Relaxed point defects in Sc2O3 (Pbcn)

Each is one defect in a periodic cell, named by the atoms that it adds and removes. Nearby atoms may have rearranged, and its site needn't be the most stable one. Unless it was free, the lattice is the bulk crystal's, which may come from another functional.

One interstitial F atom (FO48Sc32, charge +1), relaxed in r2SCAN:
81
Lattice="0 10.6567 0 -7.7395 5.3283 -5.4776 -7.7395 5.3283 5.4776" pbc="T T T"
O -7.769 5.575 -4.093
O -7.727 10.893 -4.093
O -5.035 5.877 -3.25
O -6.565 8.576 -3.29
O -6.577 13.892 -3.253
O -5.044 11.214 -3.245
Sc -8.662 9.319 -2.91
Sc -8.619 14.656 -2.859
Sc -10.732 11.963 -2.829
Sc -10.722 17.349 -2.836
Sc -6.872 6.639 -2.579
Sc -4.757 3.961 -2.513
Sc -4.742 9.296 -2.538
Sc -6.869 11.975 -2.545
O -8.911 7.423 -2.146
O -10.443 10.045 -2.118
O -8.919 12.748 -2.125
O -10.405 15.438 -2.066
O -7.809 10.441 -1.403
O -3.884 7.722 -1.274
O -11.598 13.06 -1.275
O -3.864 13.054 -1.297
O -7.724 15.719 -1.343
O -11.607 18.377 -1.304
O -6.588 7.407 -0.634
O -5.037 4.765 -0.486
O -12.78 10.084 -0.507
O -5.059 10.069 -0.534
O -6.574 12.715 -0.522
O -12.781 15.387 -0.474
O -14.299 18.065 -0.515
F -14.289 12.641 -0.343
Sc -1.009 1.242 -0.122
Sc -3.014 3.999 -0.106
Sc -8.599 6.624 -0.129
Sc -0.897 6.665 -0.109
Sc -10.724 9.258 -0.117
Sc -3.005 9.266 -0.118
Sc -8.61 11.973 -0.105
Sc -10.713 14.634 -0.056
Sc -6.93 9.366 0.009
Sc -4.762 11.981 0.224
Sc -6.859 14.645 0.191
Sc -14.629 14.739 0.213
Sc -12.488 17.32 0.226
Sc -14.593 19.984 0.221
Sc -4.828 6.707 0.281
Sc -12.333 11.932 0.258
O -1.156 3.188 0.565
O -2.691 5.89 0.639
O -8.941 8.544 0.58
O -1.163 8.584 0.583
O -10.411 11.191 0.646
O -2.739 11.185 0.638
O -8.901 13.874 0.612
O -10.423 16.548 0.635
O -3.847 2.895 1.429
O -7.719 5.521 1.398
O -11.623 8.224 1.432
O -7.669 10.803 1.396
O -3.793 8.227 1.466
O -11.558 13.533 1.464
O -6.487 8.086 1.609
O -6.567 13.852 2.222
O -5.019 5.852 2.269
O -5.019 11.227 2.252
Sc -8.637 9.319 2.625
Sc -8.623 14.62 2.618
Sc -10.739 17.317 2.629
Sc -10.748 11.976 2.707
Sc -6.874 6.506 2.945
Sc -4.75 3.936 2.964
O -6.534 8.632 2.986
Sc -4.572 9.358 2.972
Sc -6.857 11.932 2.962
O -8.889 7.377 3.338
O -10.434 10.038 3.35
O -8.917 12.719 3.334
O -10.423 15.403 3.371
O -7.816 10.442 4.186
O -7.728 15.723 4.154

One interstitial F atom (FO48Sc32, charge +3), loosely relaxed in r2SCAN:
81
Lattice="0 10.6567 0 -7.7395 5.3283 -5.4776 -7.7395 5.3283 5.4776" pbc="T T T"
O -7.724 5.543 -4.116
O -7.722 10.902 -4.12
O -5.013 5.875 -3.33
O -6.539 8.548 -3.339
O -5.011 11.205 -3.302
O -6.545 13.841 -3.337
Sc -8.621 9.323 -2.939
Sc -10.663 11.996 -2.937
Sc -8.589 14.657 -2.891
Sc -10.761 17.304 -2.889
Sc -6.797 6.629 -2.664
Sc -4.739 3.974 -2.594
Sc -4.719 9.271 -2.592
Sc -6.828 11.945 -2.579
O -8.895 7.386 -2.243
O -10.457 10.084 -2.188
O -8.937 12.748 -2.124
O -10.415 15.392 -2.136
O -3.853 7.722 -1.389
O -7.702 10.348 -1.405
O -11.688 12.997 -1.424
O -7.647 15.696 -1.387
O -3.936 13.102 -1.299
O -11.609 18.339 -1.327
O -5.007 4.76 -0.589
O -6.541 7.419 -0.617
O -12.801 10.028 -0.567
O -5.021 10.069 -0.567
O -6.579 12.7 -0.568
O -14.337 18.068 -0.599
O -14.301 12.722 -0.54
O -12.673 15.404 -0.515
Sc -8.455 6.754 -0.357
Sc -10.825 14.432 -0.305
Sc -0.886 6.613 -0.175
Sc -10.742 9.247 -0.162
Sc -8.606 11.757 -0.237
Sc -0.899 1.309 -0.112
Sc -2.997 3.968 -0.14
Sc -2.994 9.294 -0.147
Sc -4.722 6.673 0.135
Sc -6.707 14.601 0.109
Sc -6.804 9.326 0.166
Sc -12.491 11.906 0.17
Sc -4.768 11.965 0.209
Sc -14.587 14.655 0.156
Sc -12.621 17.378 0.195
Sc -14.638 19.974 0.164
O -1.16 3.241 0.55
O -8.871 8.581 0.5
O -10.44 11.188 0.534
O -2.71 5.887 0.579
O -1.184 8.525 0.58
O -2.708 11.22 0.575
F -8.863 13.668 0.559
O -10.283 16.927 0.749
O -9.475 15.812 0.801
O -7.687 5.521 1.325
O -7.726 10.859 1.35
O -11.533 13.528 1.348
O -3.89 2.896 1.396
O -11.595 8.2 1.391
O -3.896 8.205 1.376
O -5.258 5.813 2.075
O -6.606 13.869 2.142
O -6.578 8.54 2.167
O -5.051 11.202 2.187
Sc -8.628 9.317 2.563
Sc -10.717 11.961 2.575
Sc -8.621 14.633 2.678
Sc -10.813 17.353 2.781
Sc -4.785 3.937 2.916
Sc -4.787 9.298 2.851
Sc -6.888 11.95 2.871
Sc -6.886 6.704 3.01
O -8.914 7.386 3.313
O -10.425 10.052 3.307
O -8.91 12.724 3.282
O -10.442 15.396 3.34
O -7.7 10.383 4.084
O -7.766 15.725 4.112

One interstitial F atom (FO48Sc32, atomic moments summing to 0.9 μB), loosely relaxed in r2SCAN:
81
Lattice="0 10.6567 0 -7.7395 5.3283 -5.4776 -7.7395 5.3283 5.4776" pbc="T T T"
O -7.815 5.55 -4.086
O -7.697 10.889 -4.111
O -5.039 5.87 -3.253
O -6.572 8.582 -3.325
O -6.57 13.875 -3.265
O -5.038 11.221 -3.23
Sc -8.63 9.31 -2.942
Sc -8.658 14.646 -2.871
Sc -10.734 11.941 -2.818
Sc -10.762 17.297 -2.83
Sc -6.884 6.637 -2.621
Sc -4.767 9.287 -2.554
Sc -4.753 3.961 -2.518
Sc -6.869 11.96 -2.546
O -8.933 7.416 -2.172
O -10.427 10.017 -2.121
O -8.92 12.729 -2.132
O -10.444 15.4 -2.086
O -7.802 10.424 -1.399
O -7.733 15.707 -1.366
O -3.892 7.72 -1.275
O -11.659 13.04 -1.293
O -3.88 13.058 -1.298
O -11.593 18.361 -1.293
O -6.599 7.405 -0.702
O -5.041 4.782 -0.488
O -12.734 10.054 -0.49
O -5.057 10.062 -0.538
O -6.575 12.716 -0.521
O -12.768 15.414 -0.452
O -14.285 18.106 -0.53
Sc -8.604 6.61 -0.167
F -14.275 12.522 -0.174
Sc -1.014 1.228 -0.143
Sc -3.033 3.999 -0.097
Sc -0.901 6.695 -0.066
Sc -10.684 9.244 -0.119
Sc -3.007 9.272 -0.131
Sc -8.588 11.976 -0.1
Sc -10.754 14.644 -0.108
Sc -6.931 9.327 0.047
Sc -14.635 14.699 0.083
Sc -4.767 11.972 0.224
Sc -6.856 14.658 0.178
Sc -12.506 17.329 0.234
Sc -14.586 20.012 0.217
Sc -4.853 6.742 0.301
Sc -12.306 11.907 0.269
O -1.155 3.186 0.51
O -8.889 8.515 0.625
O -1.14 8.63 0.551
O -10.385 11.182 0.64
O -2.75 11.191 0.626
O -8.903 13.896 0.587
O -10.411 16.539 0.632
O -2.681 5.878 0.652
O -3.861 2.882 1.434
O -7.673 5.576 1.363
O -11.605 8.226 1.43
O -7.686 10.806 1.416
O -3.672 8.21 1.47
O -11.548 13.526 1.461
O -6.195 8.144 1.574
O -6.573 13.864 2.2
O -5.004 5.834 2.277
O -5.056 11.204 2.252
Sc -8.614 14.672 2.597
Sc -10.75 17.316 2.622
Sc -8.607 9.317 2.684
Sc -10.727 11.988 2.717
Sc -6.851 6.613 2.911
Sc -4.749 9.251 2.908
Sc -4.755 3.93 2.977
Sc -6.884 11.967 2.964
O -8.925 7.343 3.322
O -8.931 12.788 3.326
O -6.682 8.676 3.432
O -10.444 10.04 3.356
O -10.415 15.409 3.369
O -7.675 15.757 4.122
O -7.899 10.57 4.207

One interstitial F atom (FO48Sc32, charge +2, atomic moments summing to 0.9 μB), loosely relaxed in r2SCAN:
81
Lattice="0 10.6567 0 -7.7395 5.3283 -5.4776 -7.7395 5.3283 5.4776" pbc="T T T"
O -7.736 5.543 -4.116
O -7.727 10.898 -4.123
O -5.029 5.881 -3.309
O -6.544 8.54 -3.326
O -5.023 11.204 -3.3
O -6.556 13.846 -3.33
Sc -8.609 9.306 -2.924
Sc -10.714 11.961 -2.926
Sc -8.605 14.643 -2.891
Sc -10.745 17.31 -2.883
Sc -4.749 3.98 -2.588
Sc -6.834 6.621 -2.631
Sc -4.724 9.273 -2.583
Sc -6.838 11.947 -2.586
O -8.896 7.378 -2.195
O -10.42 10.061 -2.166
O -10.437 15.382 -2.161
O -8.946 12.739 -2.124
O -3.848 7.721 -1.382
O -7.692 10.355 -1.405
O -11.708 12.991 -1.421
O -7.663 15.682 -1.379
O -3.913 13.096 -1.318
O -11.635 18.358 -1.349
O -5.006 4.752 -0.566
O -6.54 7.405 -0.6
O -12.805 10.033 -0.563
O -5.02 10.062 -0.562
O -6.568 12.695 -0.574
O -14.34 18.066 -0.594
O -14.308 12.718 -0.526
O -12.707 15.401 -0.527
Sc -8.473 6.686 -0.253
Sc -10.868 14.447 -0.303
Sc -0.884 6.618 -0.18
Sc -10.728 9.239 -0.162
Sc -2.98 9.295 -0.157
Sc -8.608 11.762 -0.238
Sc -0.887 1.304 -0.14
Sc -2.988 3.969 -0.145
Sc -4.718 6.673 0.148
Sc -6.724 14.603 0.115
Sc -6.817 9.314 0.161
Sc -12.5 11.903 0.182
Sc -4.755 11.964 0.199
Sc -14.6 14.651 0.156
Sc -12.607 17.372 0.192
Sc -14.639 19.972 0.163
O -8.859 8.586 0.512
O -10.439 11.188 0.538
O -1.159 3.227 0.555
O -2.696 5.886 0.57
O -1.175 8.528 0.576
O -2.7 11.219 0.573
F -8.836 13.682 0.556
O -9.639 15.774 0.735
O -10.399 16.965 0.676
O -7.563 5.545 1.347
O -3.869 2.894 1.389
O -11.619 8.231 1.391
O -3.878 8.219 1.365
O -7.723 10.866 1.352
O -11.549 13.52 1.356
O -6.581 13.876 2.141
O -5.087 5.86 2.154
O -6.566 8.533 2.165
O -5.054 11.212 2.179
Sc -8.618 9.31 2.561
Sc -10.712 11.966 2.577
Sc -8.629 14.694 2.618
Sc -10.796 17.356 2.73
Sc -4.775 9.307 2.836
Sc -4.763 3.941 2.913
Sc -6.894 11.967 2.869
Sc -6.82 6.674 2.992
O -8.901 7.378 3.29
O -10.422 10.054 3.303
O -8.908 12.76 3.262
O -10.445 15.408 3.342
O -7.713 10.388 4.086
O -7.759 15.72 4.102

One interstitial F atom (FO120Sc80, charge -1), relaxed in r2SCAN:
201
Lattice="7.7395 -10.6567 5.4776 -7.7395 -10.6567 5.4776 7.7395 -5.3283 -10.9552" pbc="T T T"
O 8.91 -7.453 -8.778
Sc 4.69 -9.377 -8.354
Sc 6.827 -6.71 -8.324
Sc 8.621 -9.362 -8.058
O 6.547 -8.646 -7.662
O 5.059 -11.249 -7.639
O 5.021 -5.906 -7.647
O 7.762 -10.92 -6.853
O 3.858 -8.232 -6.842
O 8.912 -13.893 -6.051
O 2.763 -11.163 -5.984
O 10.454 -11.233 -6.044
O 8.923 -8.566 -6.046
Sc 6.822 -14.653 -5.679
Sc 6.871 -9.331 -5.651
Sc 4.765 -11.956 -5.63
Sc 4.732 -6.659 -5.637
Sc 3.024 -14.589 -5.418
Sc 10.721 -14.636 -5.325
Sc 8.626 -11.978 -5.32
Sc 2.975 -9.27 -5.292
O 6.572 -7.4 -4.954
O 5.034 -15.423 -4.899
O 12.737 -15.413 -4.939
O 6.575 -12.747 -4.919
O 5.067 -10.035 -4.898
O 5.041 -4.74 -4.926
F 1.044 -14.176 -4.756
O 3.865 -18.398 -4.107
O 11.584 -18.421 -4.102
O 7.724 -15.724 -4.135
O 3.819 -13.069 -4.124
O 11.627 -13.076 -4.119
O 7.751 -10.416 -4.128
O 3.881 -7.712 -4.096
O -0.212 -15.91 -4.044
O 8.905 -18.071 -3.321
O 2.707 -15.443 -3.257
O 10.429 -15.416 -3.309
O 8.922 -12.752 -3.31
O 2.722 -10.038 -3.274
O 1.175 -7.421 -3.318
O 2.689 -4.74 -3.309
O 1.155 -12.561 -3.071
Sc 4.755 -19.966 -2.911
Sc 6.858 -17.302 -2.918
Sc 4.711 -14.652 -2.916
Sc 12.48 -14.646 -2.901
Sc 6.866 -11.976 -2.912
Sc -0.867 -11.942 -2.92
Sc 4.748 -9.294 -2.904
Sc 0.846 -14.651 -2.675
Sc 8.627 -20.002 -2.602
Sc 2.98 -17.339 -2.565
Sc 10.717 -17.339 -2.575
Sc 8.604 -14.667 -2.598
Sc 3.012 -11.974 -2.563
Sc 10.74 -11.996 -2.59
Sc 0.879 -9.341 -2.582
Sc 8.62 -9.328 -2.605
Sc 2.981 -6.658 -2.577
O 5.063 -21.881 -2.187
O 6.573 -19.227 -2.19
O 5.049 -16.563 -2.172
O -1.178 -13.881 -2.214
O 6.561 -13.893 -2.191
O 5.066 -11.209 -2.17
O 6.574 -8.552 -2.215
O 5.03 -5.879 -2.189
O 7.805 -21.584 -1.397
O 3.887 -18.905 -1.369
O 0.015 -16.232 -1.382
O 7.739 -16.228 -1.388
O 3.888 -13.553 -1.364
O 11.607 -13.567 -1.38
O 7.747 -10.904 -1.394
O 3.876 -8.218 -1.363
O 0.012 -5.573 -1.389
O -0.059 -10.85 -1.35
O 9.436 -24.089 -1.249
O 8.909 -19.201 -0.586
O 10.427 -16.55 -0.561
O 1.167 -13.917 -0.572
O 8.905 -13.893 -0.57
O 2.694 -11.219 -0.552
O 1.179 -8.55 -0.574
O 2.69 -5.885 -0.565
O 1.158 -3.226 -0.567
O 2.716 -16.577 -0.54
Sc 4.77 -22.662 -0.18
Sc 6.889 -20.004 -0.181
Sc 4.76 -17.333 -0.171
Sc -0.861 -14.667 -0.194
Sc 6.854 -14.661 -0.18
Sc -2.989 -11.995 -0.178
Sc 4.754 -12 -0.155
Sc -0.871 -9.32 -0.163
Sc 6.844 -9.335 -0.208
Sc 4.734 -6.656 -0.173
Sc -0.899 -4.029 -0.17
Sc 6.785 -25.382 -0.124
Sc 8.689 -22.686 0.141
Sc 2.986 -14.637 0.141
Sc 0.863 -11.978 0.112
Sc 8.611 -11.97 0.142
Sc 3.009 -19.973 0.153
Sc 0.887 -17.296 0.154
Sc 8.602 -17.293 0.155
Sc 10.725 -14.629 0.156
Sc 2.994 -9.302 0.161
Sc 0.879 -6.64 0.154
Sc 2.98 -3.966 0.161
Sc 0.851 -1.322 0.197
O 6.605 -23.413 0.526
O -1.173 -12.746 0.539
O -2.689 -10.075 0.532
O 5.067 -20.752 0.562
O 6.575 -18.081 0.55
O 5.046 -15.413 0.558
O 6.566 -12.75 0.569
O 5.038 -10.076 0.553
O -1.183 -7.395 0.55
O 7.778 -21.055 1.334
O 7.713 -10.422 1.319
O 3.888 -18.408 1.367
O -0.002 -15.73 1.351
O 7.733 -15.73 1.358
O -3.88 -13.056 1.362
O 3.873 -13.07 1.368
O 0.02 -10.41 1.351
O 3.88 -7.74 1.369
O 0.009 -5.085 1.353
O 2.703 -20.734 2.164
O 1.178 -18.056 2.168
O 2.699 -15.401 2.162
O 1.176 -12.738 2.153
O 8.905 -12.725 2.181
O 2.724 -10.079 2.176
O 1.197 -7.414 2.154
O 2.705 -4.756 2.174
Sc -0.898 -17.282 2.542
Sc -2.944 -9.304 2.535
Sc 4.751 -19.962 2.576
Sc 6.858 -17.298 2.571
Sc -2.999 -14.616 2.563
Sc 4.748 -14.63 2.565
Sc -0.869 -11.962 2.558
Sc 6.885 -11.959 2.589
Sc 4.762 -9.305 2.568
Sc -0.878 -6.642 2.571
Sc 3.01 -17.319 2.879
Sc 0.876 -14.656 2.878
Sc 8.608 -14.657 2.895
Sc -4.755 -11.976 2.903
Sc 2.989 -11.998 2.888
Sc 0.893 -9.333 2.889
Sc 3.001 -6.672 2.893
O -1.093 -8.583 3.229
O 5.028 -21.882 3.29
O 6.566 -19.21 3.284
O 5.047 -16.543 3.304
O -1.178 -13.871 3.277
O 6.569 -13.885 3.286
O -2.692 -11.216 3.296
O 5.068 -11.224 3.311
O 3.871 -18.885 4.107
O -0.035 -16.197 4.059
O -3.88 -13.555 4.103
O 3.861 -13.573 4.107
O 0.002 -10.9 4.091
O 7.792 -10.81 4.13
O 3.877 -8.239 4.099
O -3.581 -8.26 4.152
O 2.696 -21.884 4.906
O 1.167 -19.237 4.858
O 2.69 -16.547 4.879
O 1.166 -13.883 4.896
O -5.053 -11.216 4.924
O 2.69 -11.231 4.904
Sc 4.717 -17.331 5.341
Sc -0.892 -14.649 5.291
Sc -3.01 -11.995 5.316
Sc 4.722 -12.038 5.319
Sc 2.98 -19.959 5.629
Sc 0.859 -17.298 5.552
Sc 2.968 -14.649 5.648
Sc 0.866 -11.963 5.625
O -1.202 -18.072 5.985
O -2.709 -15.392 6.027
O 5.019 -15.418 6.046
O 6.535 -12.795 6.006
O -1.183 -12.737 6.025
O -0.016 -15.712 6.811
O 3.848 -18.408 6.868
O 1.105 -18.071 7.415
O 2.71 -20.73 7.635
O 2.675 -15.47 7.665
Sc -0.854 -17.294 8.01
Sc 0.86 -19.945 8.281
Sc 2.866 -17.471 8.473
O -1.157 -19.204 8.791
